Relaxed crystal structures

CoPdZn2 (Fm-3m), relaxed in r2SCAN:
{"group": "Fm-3m", "cell": {"a": 5.958}, "sites": [["Co", "4a", 0, 0, 0], ["Pd", "4b", 0.5, 0.5, 0.5], ["Zn", "8c", 0.25, 0.25, 0.25]]}

CoPd4Zn3 (I4/mmm), relaxed in r2SCAN:
{"group": "I4/mmm", "cell": {"a": 5.822, "c": 6.538}, "sites": [["Co", "2a", 0, 0, 0], ["Zn", "2b", 0, 0, 0.5], ["Zn", "4c", 0, 0.5, 0], ["Pd", "8f", 0.25, 0.25, 0.25]]}

CoPd3Zn4 (I4/mmm), relaxed in r2SCAN:
{"group": "I4/mmm", "cell": {"a": 5.654, "c": 6.819}, "sites": [["Co", "2a", 0, 0, 0], ["Pd", "2b", 0, 0, 0.5], ["Pd", "4c", 0, 0.5, 0], ["Zn", "8f", 0.25, 0.25, 0.25]]}

Co2Pd2Zn9 (I-43m), relaxed in r2SCAN:
{"group": "I-43m", "cell": {"a": 8.994}, "sites": [["Co", "8c", 0.0973, 0.0973, 0.0973], ["Pd", "8c", 0.8227, 0.8227, 0.8227], ["Zn", "12e", 0.3547, 0, 0], ["Zn", "24g", 0.3047, 0.3047, 0.0414]]}

VPdZn6 (P4/mmm), relaxed in PBEsol:
{"group": "P4/mmm", "cell": {"a": 3.745, "c": 7.85}, "sites": [["V", "1a", 0, 0, 0], ["Pd", "1d", 0.5, 0.5, 0.5], ["Zn", "1c", 0.5, 0.5, 0], ["Zn", "1b", 0, 0, 0.5], ["Zn", "4i", 0, 0.5, 0.2486]]}

TiPd3Zn2 (P-3m1), relaxed in r2SCAN:
{"group": "P-3m1", "cell": {"a": 4.351, "c": 5.296}, "sites": [["Ti", "1a", 0, 0, 0], ["Zn", "2d", "1/3", "2/3", 0.3319], ["Pd", "1b", 0, 0, 0.5], ["Pd", "2d", "1/3", "2/3", 0.8326]]}

Co4PdZn5 (P21), relaxed in r2SCAN:
{"group": "P2_1", "cell": {"a": 6.267, "b": 6.352, "c": 6.336, "beta": 88.95}, "sites": [["Co", "2a", 0.0679, 0.065, 0.8147], ["Co", "2a", 0.4388, 0.9224, 0.319], ["Co", "2a", 0.809, 0.3081, 0.9313], ["Co", "2a", 0.6817, 0.6756, 0.427], ["Pd", "2a", 0.1193, 0.1997, 0.2108], ["Zn", "2a", 0.3693, 0.7859, 0.7042], ["Zn", "2a", 0.4476, 0.1202, 0.96], ["Zn", "2a", 0.9522, 0.3706, 0.5505], ["Zn", "2a", 0.1986, 0.4465, 0.8807], ["Zn", "2a", 0.702, 0.037, 0.6298]]}

Co4PdZn5 (P21), relaxed in PBEsol:
{"group": "P2_1", "cell": {"a": 6.214, "b": 6.283, "c": 6.276, "beta": 88.99}, "sites": [["Co", "2a", 0.0679, 0.065, 0.8135], ["Co", "2a", 0.4377, 0.9223, 0.3185], ["Co", "2a", 0.8101, 0.3074, 0.9329], ["Co", "2a", 0.6795, 0.6744, 0.4268], ["Pd", "2a", 0.1202, 0.1976, 0.2099], ["Zn", "2a", 0.3701, 0.7846, 0.7029], ["Zn", "2a", 0.4484, 0.119, 0.9595], ["Zn", "2a", 0.9523, 0.3695, 0.5497], ["Zn", "2a", 0.1992, 0.4463, 0.881], ["Zn", "2a", 0.7022, 0.0362, 0.6302]]}

CoPd2Zn3 (P4/mmm), relaxed in r2SCAN:
{"group": "P4/mmm", "cell": {"a": 2.952, "c": 9.122}, "sites": [["Co", "1a", 0, 0, 0], ["Zn", "2h", 0.5, 0.5, 0.15], ["Pd", "2g", 0, 0, 0.3278], ["Zn", "1d", 0.5, 0.5, 0.5]]}

Co2Pd2Zn3 (I4/mmm), relaxed in r2SCAN:
{"group": "I4/mmm", "cell": {"a": 2.945, "c": 21.013}, "sites": [["Zn", "2a", 0, 0, 0], ["Zn", "4e", 0, 0, 0.1517], ["Co", "4e", 0, 0, 0.278], ["Pd", "4e", 0, 0, 0.4246]]}

Co2PdZn2 (I4/mmm), relaxed in r2SCAN:
{"group": "I4/mmm", "cell": {"a": 2.917, "c": 14.854}, "sites": [["Pd", "2a", 0, 0, 0], ["Co", "4e", 0, 0, 0.2101], ["Zn", "4e", 0, 0, 0.3907]]}

Co2PdZn2 (I4/mmm), relaxed in PBEsol:
{"group": "I4/mmm", "cell": {"a": 2.744, "c": 16.222}, "sites": [["Pd", "2a", 0, 0, 0], ["Co", "4e", 0, 0, 0.2085], ["Zn", "4e", 0, 0, 0.3908]]}

Co2PdZn2 (P4/nmm), relaxed in r2SCAN:
{"group": "P4/nmm", "origin": 2, "cell": {"a": 2.901, "c": 15.114}, "sites": [["Co", "2c", 0.25, 0.25, 0.0467], ["Co", "2c", 0.25, 0.25, 0.8693], ["Zn", "2c", 0.25, 0.25, 0.2287], ["Pd", "2c", 0.25, 0.25, 0.6626], ["Zn", "2c", 0.25, 0.25, 0.4441]]}

Co2PdZn2 (P41212), relaxed in r2SCAN:
{"group": "P4_12_12", "cell": {"a": 6.369, "c": 6.287}, "sites": [["Co", "8b", 0.0682, 0.3247, 0.0625], ["Pd", "4a", 0.4602, 0.4602, 0], ["Zn", "8b", 0.1247, 0.7066, 0.9282]]}

Co2PdZn2 (P4/mmm), relaxed in r2SCAN:
{"group": "P4/mmm", "cell": {"a": 2.905, "c": 14.933}, "sites": [["Zn", "1a", 0, 0, 0], ["Co", "2h", 0.5, 0.5, 0.1], ["Co", "2g", 0, 0, 0.1795], ["Zn", "2h", 0.5, 0.5, 0.2808], ["Pd", "2g", 0, 0, 0.391], ["Zn", "1d", 0.5, 0.5, 0.5]]}
